Relaxed structures from a DFT study of these cases:
- a single Cu adatom on Ir(111)
- a 2-atom Cu cluster on Ir(111)
- a 3-atom Cu cluster on Ir(111)
- a 4-atom Cu cluster on Ir(111)
- a 5-atom Cu cluster on Ir(111)
- a 6-atom Cu cluster on Ir(111)

They can include metastable forms and reference structures, such as a clean host or a free molecule. Learned potentials proposed many of the starting structures, and made any amorphous part.

A slab (Cu4Ir64), relaxed in RPBE with the first 32 atoms held:
68
Lattice="10.9924 0 0 5.4962 9.5197 0 0 0 25.4431" pbc="T T F"
Ir 1.375 0.794 2.027
Ir 4.122 0.794 2.027
Ir 6.871 0.794 2.027
Ir 9.619 0.794 2.027
Ir 2.748 3.173 2.027
Ir 5.496 3.173 2.027
Ir 8.244 3.173 2.027
Ir 10.992 3.173 2.027
Ir 4.122 5.553 2.027
Ir 6.871 5.553 2.027
Ir 9.619 5.553 2.027
Ir 12.367 5.553 2.027
Ir 5.496 7.933 2.027
Ir 8.244 7.933 2.027
Ir 10.992 7.933 2.027
Ir 13.74 7.933 2.027
Ir 2.748 1.586 4.272
Ir 5.496 1.586 4.272
Ir 8.244 1.586 4.272
Ir 10.992 1.586 4.272
Ir 4.122 3.966 4.272
Ir 6.871 3.966 4.272
Ir 9.619 3.966 4.272
Ir 12.367 3.966 4.272
Ir 5.496 6.347 4.272
Ir 8.244 6.347 4.272
Ir 10.992 6.347 4.272
Ir 13.74 6.347 4.272
Ir 6.871 8.727 4.272
Ir 9.619 8.727 4.272
Ir 12.367 8.727 4.272
Ir 15.115 8.727 4.272
Ir 2.746 0.008 6.487
Ir 5.495 0.001 6.48
Ir 8.246 0.001 6.479
Ir 10.995 0.007 6.487
Ir 1.374 2.38 6.485
Ir 4.115 2.379 6.487
Ir 6.871 2.381 6.476
Ir 9.626 2.379 6.487
Ir 5.494 4.759 6.478
Ir 8.247 4.759 6.478
Ir 10.998 4.754 6.487
Ir 13.736 4.754 6.487
Ir 4.123 7.14 6.476
Ir 6.871 7.143 6.478
Ir 9.619 7.14 6.477
Ir 12.367 7.138 6.48
Ir 1.373 0.736 8.69
Ir 4.133 0.787 8.716
Ir 6.869 0.792 8.679
Ir 9.607 0.786 8.716
Ir 2.797 3.202 8.691
Ir 5.512 3.175 8.682
Ir 8.227 3.175 8.682
Ir 10.943 3.201 8.69
Ir 4.131 5.566 8.682
Ir 6.87 5.553 8.679
Ir 9.608 5.566 8.682
Ir 12.366 5.566 8.716
Ir 5.489 7.918 8.682
Ir 8.25 7.918 8.682
Ir 10.992 7.933 8.679
Ir 13.739 7.933 8.679
Cu 2.675 1.628 10.763
Cu 11.064 1.628 10.762
Cu 12.366 3.882 10.762
Cu 1.373 2.379 12.685

A slab (Cu4Ir64), relaxed in PBEsol with the first 32 atoms held:
68
Lattice="10.834 0 0 5.417 9.3825 0 0 0 25.0764" pbc="T T F"
Ir 1.355 0.782 1.998
Ir 4.063 0.782 1.998
Ir 6.772 0.782 1.998
Ir 9.48 0.782 1.998
Ir 2.708 3.127 1.998
Ir 5.417 3.127 1.998
Ir 8.125 3.127 1.998
Ir 10.834 3.127 1.998
Ir 4.063 5.473 1.998
Ir 6.772 5.473 1.998
Ir 9.48 5.473 1.998
Ir 12.188 5.473 1.998
Ir 5.417 7.819 1.998
Ir 8.125 7.819 1.998
Ir 10.834 7.819 1.998
Ir 13.542 7.819 1.998
Ir 2.708 1.564 4.21
Ir 5.417 1.564 4.21
Ir 8.125 1.564 4.21
Ir 10.834 1.564 4.21
Ir 4.063 3.909 4.21
Ir 6.772 3.909 4.21
Ir 9.48 3.909 4.21
Ir 12.189 3.909 4.21
Ir 5.417 6.255 4.21
Ir 8.125 6.255 4.21
Ir 10.834 6.255 4.21
Ir 13.542 6.255 4.21
Ir 6.772 8.601 4.21
Ir 9.48 8.601 4.21
Ir 12.188 8.601 4.21
Ir 14.897 8.601 4.21
Ir 2.707 0.004 6.397
Ir 5.415 -0.001 6.391
Ir 8.125 -0.001 6.391
Ir 10.834 0.005 6.397
Ir 1.353 2.345 6.396
Ir 4.056 2.342 6.397
Ir 6.77 2.345 6.388
Ir 9.484 2.343 6.397
Ir 5.414 4.689 6.39
Ir 8.126 4.689 6.39
Ir 10.837 4.688 6.397
Ir 13.536 4.687 6.397
Ir 4.061 7.036 6.388
Ir 6.77 7.039 6.39
Ir 9.478 7.036 6.388
Ir 12.187 7.036 6.391
Ir 1.355 0.726 8.563
Ir 4.074 0.776 8.593
Ir 6.772 0.782 8.556
Ir 9.47 0.776 8.594
Ir 5.432 3.129 8.559
Ir 8.111 3.128 8.56
Ir 2.757 3.155 8.562
Ir 10.786 3.156 8.562
Ir 4.071 5.485 8.559
Ir 6.772 5.473 8.556
Ir 9.472 5.486 8.56
Ir 12.189 5.485 8.593
Ir 5.411 7.806 8.56
Ir 8.133 7.805 8.56
Ir 10.835 7.819 8.557
Ir 13.543 7.819 8.556
Cu 2.628 1.61 10.57
Cu 10.915 1.61 10.57
Cu 12.188 3.816 10.57
Cu 1.355 2.346 12.416

A slab (Cu5Ir64), relaxed in r2SCAN+rVV10 with the first 32 atoms held:
69
Lattice="10.8442 0 0 5.4221 9.3913 0 0 0 25.1" pbc="T T F"
Ir 1.356 0.783 2
Ir 4.067 0.783 2
Ir 6.778 0.783 2
Ir 9.489 0.783 2
Ir 2.711 3.13 2
Ir 5.422 3.13 2
Ir 8.133 3.13 2
Ir 10.844 3.13 2
Ir 4.067 5.478 2
Ir 6.778 5.478 2
Ir 9.489 5.478 2
Ir 12.2 5.478 2
Ir 5.422 7.826 2
Ir 8.133 7.826 2
Ir 10.844 7.826 2
Ir 13.555 7.826 2
Ir 2.711 1.565 4.214
Ir 5.422 1.565 4.214
Ir 8.133 1.565 4.214
Ir 10.844 1.565 4.214
Ir 4.067 3.913 4.214
Ir 6.778 3.913 4.214
Ir 9.489 3.913 4.214
Ir 12.2 3.913 4.214
Ir 5.422 6.261 4.214
Ir 8.133 6.261 4.214
Ir 10.844 6.261 4.214
Ir 13.555 6.261 4.214
Ir 6.778 8.609 4.214
Ir 9.489 8.609 4.214
Ir 12.2 8.609 4.214
Ir 14.911 8.609 4.214
Ir 2.71 0.01 6.411
Ir 5.422 0.002 6.397
Ir 8.132 0.005 6.397
Ir 10.842 0.003 6.397
Ir 1.356 2.346 6.407
Ir 4.063 2.347 6.407
Ir 6.773 2.346 6.401
Ir 9.491 2.346 6.401
Ir 2.709 4.691 6.404
Ir 5.414 4.687 6.41
Ir 8.132 4.692 6.398
Ir 10.849 4.687 6.41
Ir 6.776 7.042 6.393
Ir 9.487 7.042 6.393
Ir 12.197 7.045 6.388
Ir 14.91 7.045 6.388
Ir 2.712 3.147 8.543
Ir 1.365 0.721 8.595
Ir 4.059 0.721 8.595
Ir 6.793 0.775 8.6
Ir 9.476 0.775 8.6
Ir 8.134 3.135 8.574
Ir 5.471 3.169 8.597
Ir 10.798 3.169 8.597
Ir 4.078 5.509 8.6
Ir 6.787 5.492 8.57
Ir 9.481 5.492 8.571
Ir 12.191 5.509 8.6
Ir 5.417 7.814 8.568
Ir 8.135 7.804 8.567
Ir 10.852 7.814 8.569
Ir 13.557 7.827 8.564
Cu 2.713 1.648 10.611
Cu 5.281 1.629 10.559
Cu 10.987 1.629 10.559
Cu 3.987 3.8 10.593
Cu 12.282 3.8 10.593

A slab (Cu5Ir64), relaxed in r2SCAN+rVV10 with the first 32 atoms held:
69
Lattice="10.8442 0 0 5.4221 9.3913 0 0 0 25.1" pbc="T T F"
Ir 1.356 0.783 2
Ir 4.067 0.783 2
Ir 6.778 0.783 2
Ir 9.489 0.783 2
Ir 2.711 3.13 2
Ir 5.422 3.13 2
Ir 8.133 3.13 2
Ir 10.844 3.13 2
Ir 4.067 5.478 2
Ir 6.778 5.478 2
Ir 9.489 5.478 2
Ir 12.2 5.478 2
Ir 5.422 7.826 2
Ir 8.133 7.826 2
Ir 10.844 7.826 2
Ir 13.555 7.826 2
Ir 2.711 1.565 4.214
Ir 5.422 1.565 4.214
Ir 8.133 1.565 4.214
Ir 10.844 1.565 4.214
Ir 4.067 3.913 4.214
Ir 6.778 3.913 4.214
Ir 9.489 3.913 4.214
Ir 12.2 3.913 4.214
Ir 5.422 6.261 4.214
Ir 8.133 6.261 4.214
Ir 10.844 6.261 4.214
Ir 13.555 6.261 4.214
Ir 6.778 8.609 4.214
Ir 9.489 8.609 4.214
Ir 12.2 8.609 4.214
Ir 14.911 8.609 4.214
Ir 2.709 0.001 6.399
Ir 8.133 0 6.397
Ir 1.356 2.348 6.392
Ir 4.067 2.344 6.396
Ir 6.778 2.348 6.397
Ir 9.487 2.347 6.393
Ir 2.716 4.699 6.402
Ir 5.422 4.698 6.397
Ir 8.133 4.703 6.408
Ir 10.845 4.696 6.392
Ir 4.068 7.042 6.397
Ir 6.78 7.045 6.407
Ir 9.489 7.041 6.399
Ir 12.197 7.046 6.396
Ir 5.429 9.388 6.408
Ir 10.838 9.388 6.409
Ir 8.144 7.833 8.529
Ir 1.346 0.809 8.6
Ir 4.08 0.808 8.603
Ir 6.785 0.787 8.575
Ir 9.479 0.794 8.572
Ir 2.711 3.131 8.567
Ir 5.416 3.12 8.57
Ir 8.139 3.116 8.572
Ir 10.846 3.131 8.565
Ir 6.777 5.422 8.586
Ir 4.062 5.476 8.606
Ir 9.507 5.457 8.6
Ir 12.201 5.478 8.567
Ir 10.873 7.825 8.603
Ir 13.543 7.826 8.57
Ir 5.373 7.854 8.586
Cu 5.561 6.341 10.613
Cu 8.109 6.313 10.582
Cu 9.335 8.52 10.59
Cu 6.811 8.562 10.582
Cu 6.958 7.148 12.426

A slab (Cu5Ir64), relaxed in r2SCAN+rVV10 with the first 32 atoms held:
69
Lattice="10.8442 0 0 5.4221 9.3913 0 0 0 25.1" pbc="T T F"
Ir 1.356 0.783 2
Ir 4.067 0.783 2
Ir 6.778 0.783 2
Ir 9.489 0.783 2
Ir 2.711 3.13 2
Ir 5.422 3.13 2
Ir 8.133 3.13 2
Ir 10.844 3.13 2
Ir 4.067 5.478 2
Ir 6.778 5.478 2
Ir 9.489 5.478 2
Ir 12.2 5.478 2
Ir 5.422 7.826 2
Ir 8.133 7.826 2
Ir 10.844 7.826 2
Ir 13.555 7.826 2
Ir 2.711 1.565 4.214
Ir 5.422 1.565 4.214
Ir 8.133 1.565 4.214
Ir 10.844 1.565 4.214
Ir 4.067 3.913 4.214
Ir 6.778 3.913 4.214
Ir 9.489 3.913 4.214
Ir 12.2 3.913 4.214
Ir 5.422 6.261 4.214
Ir 8.133 6.261 4.214
Ir 10.844 6.261 4.214
Ir 13.555 6.261 4.214
Ir 6.778 8.609 4.214
Ir 9.489 8.609 4.214
Ir 12.2 8.609 4.214
Ir 14.911 8.609 4.214
Ir 2.707 0.002 6.386
Ir 4.071 2.345 6.394
Ir 9.484 2.348 6.399
Ir 12.194 2.345 6.401
Ir 6.782 2.351 6.404
Ir 5.418 4.696 6.386
Ir 8.136 4.701 6.407
Ir 10.845 4.694 6.391
Ir 13.555 4.7 6.4
Ir 4.071 7.045 6.407
Ir 6.778 7.042 6.402
Ir 9.485 7.037 6.406
Ir 12.196 7.045 6.399
Ir 5.421 9.386 6.407
Ir 10.843 9.385 6.405
Ir 13.555 9.39 6.397
Ir 6.755 5.45 8.53
Ir 8.146 7.861 8.53
Ir 1.355 0.796 8.604
Ir 4.071 0.802 8.572
Ir 6.778 0.783 8.572
Ir 9.476 0.794 8.573
Ir 2.714 3.131 8.568
Ir 5.408 3.118 8.573
Ir 8.137 3.116 8.609
Ir 10.854 3.123 8.568
Ir 4.056 5.474 8.604
Ir 9.531 5.455 8.601
Ir 12.211 5.475 8.568
Ir 10.859 7.831 8.609
Ir 13.54 7.832 8.573
Ir 5.382 7.851 8.61
Cu 7.999 4.889 10.594
Cu 5.629 6.244 10.594
Cu 9.255 7.064 10.594
Cu 6.895 8.438 10.593
Cu 7.439 6.662 12.106

A slab (Cu5Ir64), relaxed in RPBE with the first 32 atoms held:
69
Lattice="10.9924 0 0 5.4962 9.5197 0 0 0 25.4431" pbc="T T F"
Ir 1.375 0.794 2.027
Ir 4.122 0.794 2.027
Ir 6.871 0.794 2.027
Ir 9.619 0.794 2.027
Ir 2.748 3.173 2.027
Ir 5.496 3.173 2.027
Ir 8.244 3.173 2.027
Ir 10.992 3.173 2.027
Ir 4.122 5.553 2.027
Ir 6.871 5.553 2.027
Ir 9.619 5.553 2.027
Ir 12.367 5.553 2.027
Ir 5.496 7.933 2.027
Ir 8.244 7.933 2.027
Ir 10.992 7.933 2.027
Ir 13.74 7.933 2.027
Ir 2.748 1.586 4.272
Ir 5.496 1.586 4.272
Ir 8.244 1.586 4.272
Ir 10.992 1.586 4.272
Ir 4.122 3.966 4.272
Ir 6.871 3.966 4.272
Ir 9.619 3.966 4.272
Ir 12.367 3.966 4.272
Ir 5.496 6.347 4.272
Ir 8.244 6.347 4.272
Ir 10.992 6.347 4.272
Ir 13.74 6.347 4.272
Ir 6.871 8.727 4.272
Ir 9.619 8.727 4.272
Ir 12.367 8.727 4.272
Ir 15.115 8.727 4.272
Ir 2.749 0.015 6.499
Ir 5.496 0.006 6.481
Ir 8.245 0.007 6.48
Ir 10.994 0.005 6.481
Ir 1.38 2.381 6.495
Ir 4.118 2.381 6.495
Ir 6.865 2.381 6.485
Ir 9.624 2.381 6.485
Ir 11 4.75 6.494
Ir 2.749 4.753 6.49
Ir 5.49 4.75 6.494
Ir 8.245 4.758 6.481
Ir 4.124 7.14 6.472
Ir 6.871 7.14 6.476
Ir 9.619 7.14 6.476
Ir 12.366 7.14 6.472
Ir 1.381 0.73 8.712
Ir 4.115 0.73 8.712
Ir 6.886 0.782 8.709
Ir 9.602 0.782 8.709
Ir 2.748 3.193 8.666
Ir 5.547 3.212 8.714
Ir 8.244 3.178 8.685
Ir 10.941 3.212 8.713
Ir 4.134 5.586 8.711
Ir 6.88 5.568 8.683
Ir 9.608 5.568 8.683
Ir 12.354 5.586 8.711
Ir 5.49 7.92 8.68
Ir 8.244 7.907 8.679
Ir 10.998 7.92 8.68
Ir 13.74 7.932 8.676
Cu 5.375 1.638 10.732
Cu 11.113 1.637 10.731
Cu 2.748 1.658 10.788
Cu 4.053 3.862 10.769
Cu 12.434 3.862 10.769

A slab (Cu5Ir64), relaxed in PBEsol with the first 32 atoms held:
69
Lattice="10.834 0 0 5.417 9.3825 0 0 0 25.0764" pbc="T T F"
Ir 1.355 0.782 1.998
Ir 4.063 0.782 1.998
Ir 6.772 0.782 1.998
Ir 9.48 0.782 1.998
Ir 2.708 3.127 1.998
Ir 5.417 3.127 1.998
Ir 8.125 3.127 1.998
Ir 10.834 3.127 1.998
Ir 4.063 5.473 1.998
Ir 6.772 5.473 1.998
Ir 9.48 5.473 1.998
Ir 12.188 5.473 1.998
Ir 5.417 7.819 1.998
Ir 8.125 7.819 1.998
Ir 10.834 7.819 1.998
Ir 13.542 7.819 1.998
Ir 2.708 1.564 4.21
Ir 5.417 1.564 4.21
Ir 8.125 1.564 4.21
Ir 10.834 1.564 4.21
Ir 4.063 3.909 4.21
Ir 6.772 3.909 4.21
Ir 9.48 3.909 4.21
Ir 12.189 3.909 4.21
Ir 5.417 6.255 4.21
Ir 8.125 6.255 4.21
Ir 10.834 6.255 4.21
Ir 13.542 6.255 4.21
Ir 6.772 8.601 4.21
Ir 9.48 8.601 4.21
Ir 12.188 8.601 4.21
Ir 14.897 8.601 4.21
Ir 2.707 0.01 6.407
Ir 5.417 0.002 6.392
Ir 8.124 0.005 6.392
Ir 10.832 0.003 6.392
Ir 1.355 2.344 6.403
Ir 4.059 2.344 6.402
Ir 6.767 2.344 6.396
Ir 9.482 2.344 6.396
Ir 2.707 4.686 6.399
Ir 5.409 4.683 6.405
Ir 8.124 4.688 6.394
Ir 10.839 4.683 6.405
Ir 6.77 7.035 6.388
Ir 9.478 7.035 6.388
Ir 12.186 7.038 6.383
Ir 14.896 7.038 6.384
Ir 2.709 3.144 8.532
Ir 1.364 0.721 8.585
Ir 4.055 0.72 8.585
Ir 6.786 0.774 8.589
Ir 9.467 0.774 8.59
Ir 8.127 3.132 8.564
Ir 5.466 3.167 8.587
Ir 10.788 3.166 8.587
Ir 4.074 5.504 8.59
Ir 6.78 5.487 8.56
Ir 9.472 5.487 8.56
Ir 12.179 5.504 8.59
Ir 5.412 7.807 8.558
Ir 8.127 7.796 8.557
Ir 10.842 7.807 8.559
Ir 13.544 7.819 8.554
Cu 5.276 1.628 10.547
Cu 10.977 1.628 10.547
Cu 2.71 1.647 10.599
Cu 3.983 3.796 10.581
Cu 12.27 3.796 10.581

A slab (Cu5Ir64), relaxed in RPBE with the first 32 atoms held:
69
Lattice="10.9924 0 0 5.4962 9.5197 0 0 0 25.4431" pbc="T T F"
Ir 1.375 0.794 2.027
Ir 4.122 0.794 2.027
Ir 6.871 0.794 2.027
Ir 9.619 0.794 2.027
Ir 2.748 3.173 2.027
Ir 5.496 3.173 2.027
Ir 8.244 3.173 2.027
Ir 10.992 3.173 2.027
Ir 4.122 5.553 2.027
Ir 6.871 5.553 2.027
Ir 9.619 5.553 2.027
Ir 12.367 5.553 2.027
Ir 5.496 7.933 2.027
Ir 8.244 7.933 2.027
Ir 10.992 7.933 2.027
Ir 13.74 7.933 2.027
Ir 2.748 1.586 4.272
Ir 5.496 1.586 4.272
Ir 8.244 1.586 4.272
Ir 10.992 1.586 4.272
Ir 4.122 3.966 4.272
Ir 6.871 3.966 4.272
Ir 9.619 3.966 4.272
Ir 12.367 3.966 4.272
Ir 5.496 6.347 4.272
Ir 8.244 6.347 4.272
Ir 10.992 6.347 4.272
Ir 13.74 6.347 4.272
Ir 6.871 8.727 4.272
Ir 9.619 8.727 4.272
Ir 12.367 8.727 4.272
Ir 15.115 8.727 4.272
Ir 8.245 0 6.479
Ir 1.375 2.378 6.476
Ir 4.123 2.375 6.479
Ir 6.87 2.38 6.479
Ir 9.617 2.379 6.475
Ir 2.754 4.763 6.484
Ir 5.498 4.763 6.482
Ir 8.243 4.769 6.493
Ir 10.992 4.761 6.476
Ir 4.126 7.139 6.482
Ir 6.875 7.143 6.495
Ir 9.616 7.139 6.486
Ir 12.363 7.143 6.479
Ir 5.503 9.514 6.493
Ir 8.242 9.518 6.487
Ir 10.987 9.516 6.49
Ir 1.363 0.82 8.713
Ir 4.138 0.821 8.713
Ir 6.879 0.798 8.685
Ir 9.608 0.805 8.683
Ir 2.747 3.174 8.677
Ir 5.491 3.162 8.681
Ir 8.25 3.159 8.683
Ir 10.994 3.174 8.676
Ir 4.115 5.549 8.715
Ir 6.868 5.496 8.702
Ir 9.636 5.53 8.713
Ir 12.367 5.551 8.677
Ir 8.259 7.942 8.656
Ir 11.024 7.933 8.713
Ir 13.728 7.934 8.68
Ir 5.446 7.96 8.702
Cu 5.619 6.417 10.788
Cu 8.22 6.391 10.763
Cu 6.897 8.683 10.763
Cu 9.488 8.651 10.767
Cu 7.033 7.233 12.679

A slab (Cu5Ir64), relaxed in PBEsol with the first 32 atoms held:
69
Lattice="10.834 0 0 5.417 9.3825 0 0 0 25.0764" pbc="T T F"
Ir 1.355 0.782 1.998
Ir 4.063 0.782 1.998
Ir 6.772 0.782 1.998
Ir 9.48 0.782 1.998
Ir 2.708 3.127 1.998
Ir 5.417 3.127 1.998
Ir 8.125 3.127 1.998
Ir 10.834 3.127 1.998
Ir 4.063 5.473 1.998
Ir 6.772 5.473 1.998
Ir 9.48 5.473 1.998
Ir 12.188 5.473 1.998
Ir 5.417 7.819 1.998
Ir 8.125 7.819 1.998
Ir 10.834 7.819 1.998
Ir 13.542 7.819 1.998
Ir 2.708 1.564 4.21
Ir 5.417 1.564 4.21
Ir 8.125 1.564 4.21
Ir 10.834 1.564 4.21
Ir 4.063 3.909 4.21
Ir 6.772 3.909 4.21
Ir 9.48 3.909 4.21
Ir 12.189 3.909 4.21
Ir 5.417 6.255 4.21
Ir 8.125 6.255 4.21
Ir 10.834 6.255 4.21
Ir 13.542 6.255 4.21
Ir 6.772 8.601 4.21
Ir 9.48 8.601 4.21
Ir 12.188 8.601 4.21
Ir 14.897 8.601 4.21
Ir 2.706 0.001 6.394
Ir 8.125 0 6.393
Ir 1.355 2.346 6.388
Ir 4.064 2.342 6.391
Ir 6.771 2.345 6.393
Ir 9.478 2.345 6.388
Ir 2.714 4.694 6.397
Ir 5.417 4.694 6.393
Ir 8.126 4.699 6.403
Ir 10.835 4.691 6.388
Ir 4.064 7.035 6.393
Ir 6.774 7.038 6.402
Ir 9.479 7.035 6.394
Ir 12.186 7.039 6.391
Ir 5.424 9.379 6.404
Ir 10.828 9.379 6.404
Ir 8.137 7.825 8.519
Ir 1.345 0.808 8.59
Ir 4.076 0.807 8.593
Ir 6.778 0.786 8.564
Ir 9.47 0.794 8.562
Ir 2.708 3.129 8.556
Ir 5.411 3.117 8.559
Ir 8.131 3.113 8.562
Ir 10.836 3.128 8.554
Ir 6.77 5.417 8.576
Ir 4.058 5.47 8.596
Ir 9.498 5.451 8.59
Ir 12.189 5.472 8.556
Ir 5.367 7.846 8.576
Ir 10.863 7.818 8.592
Ir 13.53 7.819 8.559
Cu 5.556 6.335 10.601
Cu 8.102 6.307 10.57
Cu 9.326 8.511 10.577
Cu 6.804 8.554 10.57
Cu 6.952 7.141 12.412

A slab (Cu6Ir64), relaxed in r2SCAN+rVV10 with the first 32 atoms held:
70
Lattice="10.8442 0 0 5.4221 9.3913 0 0 0 25.1" pbc="T T F"
Ir 1.356 0.783 2
Ir 4.067 0.783 2
Ir 6.778 0.783 2
Ir 9.489 0.783 2
Ir 2.711 3.13 2
Ir 5.422 3.13 2
Ir 8.133 3.13 2
Ir 10.844 3.13 2
Ir 4.067 5.478 2
Ir 6.778 5.478 2
Ir 9.489 5.478 2
Ir 12.2 5.478 2
Ir 5.422 7.826 2
Ir 8.133 7.826 2
Ir 10.844 7.826 2
Ir 13.555 7.826 2
Ir 2.711 1.565 4.214
Ir 5.422 1.565 4.214
Ir 8.133 1.565 4.214
Ir 10.844 1.565 4.214
Ir 4.067 3.913 4.214
Ir 6.778 3.913 4.214
Ir 9.489 3.913 4.214
Ir 12.2 3.913 4.214
Ir 5.422 6.261 4.214
Ir 8.133 6.261 4.214
Ir 10.844 6.261 4.214
Ir 13.555 6.261 4.214
Ir 6.778 8.609 4.214
Ir 9.489 8.609 4.214
Ir 12.2 8.609 4.214
Ir 14.911 8.609 4.214
Ir 0.003 0.001 6.399
Ir 2.708 0 6.399
Ir 5.42 0.001 6.395
Ir 8.135 0.001 6.395
Ir 1.355 2.348 6.402
Ir 9.491 2.35 6.399
Ir 4.065 2.35 6.398
Ir 6.777 2.36 6.412
Ir 2.712 4.693 6.398
Ir 5.423 4.696 6.404
Ir 8.132 4.696 6.404
Ir 10.843 4.693 6.399
Ir 4.077 7.037 6.412
Ir 6.778 7.042 6.404
Ir 9.478 7.037 6.412
Ir 12.2 7.041 6.395
Ir 6.777 5.478 8.536
Ir 1.356 0.795 8.602
Ir 4.07 0.781 8.575
Ir 6.778 0.763 8.567
Ir 9.486 0.781 8.575
Ir 2.7 3.124 8.602
Ir 5.433 3.075 8.598
Ir 8.123 3.075 8.598
Ir 10.855 3.124 8.602
Ir 4.024 5.515 8.598
Ir 9.532 5.515 8.598
Ir 12.2 5.482 8.574
Ir 5.369 7.845 8.598
Ir 8.187 7.845 8.598
Ir 10.862 7.836 8.566
Ir 13.538 7.836 8.567
Cu 4.225 4.005 10.565
Cu 6.778 4.025 10.619
Cu 9.33 4.005 10.564
Cu 5.519 6.205 10.619
Cu 8.037 6.205 10.618
Cu 6.778 8.425 10.565

A slab (Cu6Ir64), relaxed in r2SCAN+rVV10 with the first 32 atoms held:
70
Lattice="10.8442 0 0 5.4221 9.3913 0 0 0 25.1" pbc="T T F"
Ir 1.356 0.783 2
Ir 4.067 0.783 2
Ir 6.778 0.783 2
Ir 9.489 0.783 2
Ir 2.711 3.13 2
Ir 5.422 3.13 2
Ir 8.133 3.13 2
Ir 10.844 3.13 2
Ir 4.067 5.478 2
Ir 6.778 5.478 2
Ir 9.489 5.478 2
Ir 12.2 5.478 2
Ir 5.422 7.826 2
Ir 8.133 7.826 2
Ir 10.844 7.826 2
Ir 13.555 7.826 2
Ir 2.711 1.565 4.214
Ir 5.422 1.565 4.214
Ir 8.133 1.565 4.214
Ir 10.844 1.565 4.214
Ir 4.067 3.913 4.214
Ir 6.778 3.913 4.214
Ir 9.489 3.913 4.214
Ir 12.2 3.913 4.214
Ir 5.422 6.261 4.214
Ir 8.133 6.261 4.214
Ir 10.844 6.261 4.214
Ir 13.555 6.261 4.214
Ir 6.778 8.609 4.214
Ir 9.489 8.609 4.214
Ir 12.2 8.609 4.214
Ir 14.911 8.609 4.214
Ir 8.137 0.009 6.412
Ir 10.843 0.002 6.403
Ir 1.354 2.344 6.398
Ir 4.064 2.347 6.392
Ir 6.776 2.347 6.394
Ir 9.492 2.348 6.399
Ir 2.712 4.696 6.394
Ir 5.432 4.694 6.412
Ir 8.135 4.698 6.399
Ir 10.835 4.691 6.413
Ir 4.069 7.045 6.4
Ir 6.779 7.042 6.403
Ir 9.485 7.044 6.398
Ir 12.2 7.044 6.394
Ir 8.125 9.387 6.408
Ir 10.843 9.39 6.393
Ir 8.117 3.121 8.516
Ir 9.478 0.734 8.603
Ir 1.365 0.777 8.604
Ir 4.068 0.783 8.567
Ir 6.76 0.766 8.604
Ir 2.725 3.132 8.57
Ir 5.399 3.123 8.604
Ir 10.887 3.16 8.594
Ir 4.053 5.479 8.572
Ir 6.73 5.493 8.603
Ir 9.536 5.501 8.594
Ir 12.218 5.489 8.568
Ir 5.417 7.823 8.577
Ir 8.133 7.837 8.604
Ir 10.852 7.837 8.57
Ir 13.549 7.814 8.572
Cu 8.182 1.682 10.611
Cu 10.698 1.673 10.59
Cu 6.902 3.897 10.61
Cu 9.482 3.909 10.594
Cu 8.153 6.08 10.59
Cu 8.268 3.21 12.435

A slab (Cu6Ir64), relaxed in r2SCAN+rVV10 with the first 32 atoms held:
70
Lattice="10.8442 0 0 5.4221 9.3913 0 0 0 25.1" pbc="T T F"
Ir 1.356 0.783 2
Ir 4.067 0.783 2
Ir 6.778 0.783 2
Ir 9.489 0.783 2
Ir 2.711 3.13 2
Ir 5.422 3.13 2
Ir 8.133 3.13 2
Ir 10.844 3.13 2
Ir 4.067 5.478 2
Ir 6.778 5.478 2
Ir 9.489 5.478 2
Ir 12.2 5.478 2
Ir 5.422 7.826 2
Ir 8.133 7.826 2
Ir 10.844 7.826 2
Ir 13.555 7.826 2
Ir 2.711 1.565 4.214
Ir 5.422 1.565 4.214
Ir 8.133 1.565 4.214
Ir 10.844 1.565 4.214
Ir 4.067 3.913 4.214
Ir 6.778 3.913 4.214
Ir 9.489 3.913 4.214
Ir 12.2 3.913 4.214
Ir 5.422 6.261 4.214
Ir 8.133 6.261 4.214
Ir 10.844 6.261 4.214
Ir 13.555 6.261 4.214
Ir 6.778 8.609 4.214
Ir 9.489 8.609 4.214
Ir 12.2 8.609 4.214
Ir 14.911 8.609 4.214
Ir 2.707 0.004 6.408
Ir 8.134 0 6.396
Ir 10.848 0.011 6.416
Ir 1.358 2.349 6.4
Ir 4.066 2.342 6.396
Ir 6.772 2.345 6.388
Ir 9.486 2.349 6.395
Ir 5.422 4.696 6.395
Ir 8.14 4.693 6.407
Ir 10.846 4.697 6.403
Ir 13.548 4.688 6.41
Ir 4.067 7.044 6.394
Ir 6.779 7.045 6.4
Ir 9.488 7.042 6.401
Ir 12.197 7.045 6.396
Ir 10.838 9.383 6.408
Ir 10.828 3.127 8.523
Ir 1.336 0.738 8.618
Ir 4.083 0.772 8.601
Ir 6.777 0.781 8.567
Ir 9.477 0.771 8.614
Ir 5.435 3.131 8.568
Ir 8.098 3.117 8.588
Ir 2.758 3.155 8.581
Ir 4.083 5.491 8.568
Ir 6.764 5.481 8.572
Ir 9.444 5.503 8.596
Ir 12.242 5.508 8.595
Ir 5.415 7.815 8.572
Ir 8.127 7.825 8.578
Ir 10.844 7.822 8.608
Ir 13.563 7.838 8.57
Cu 2.621 1.648 10.571
Cu 9.47 3.857 10.563
Cu 12.291 3.884 10.579
Cu 10.937 1.804 10.664
Cu 10.852 5.915 10.659
Cu 10.887 3.875 12.384
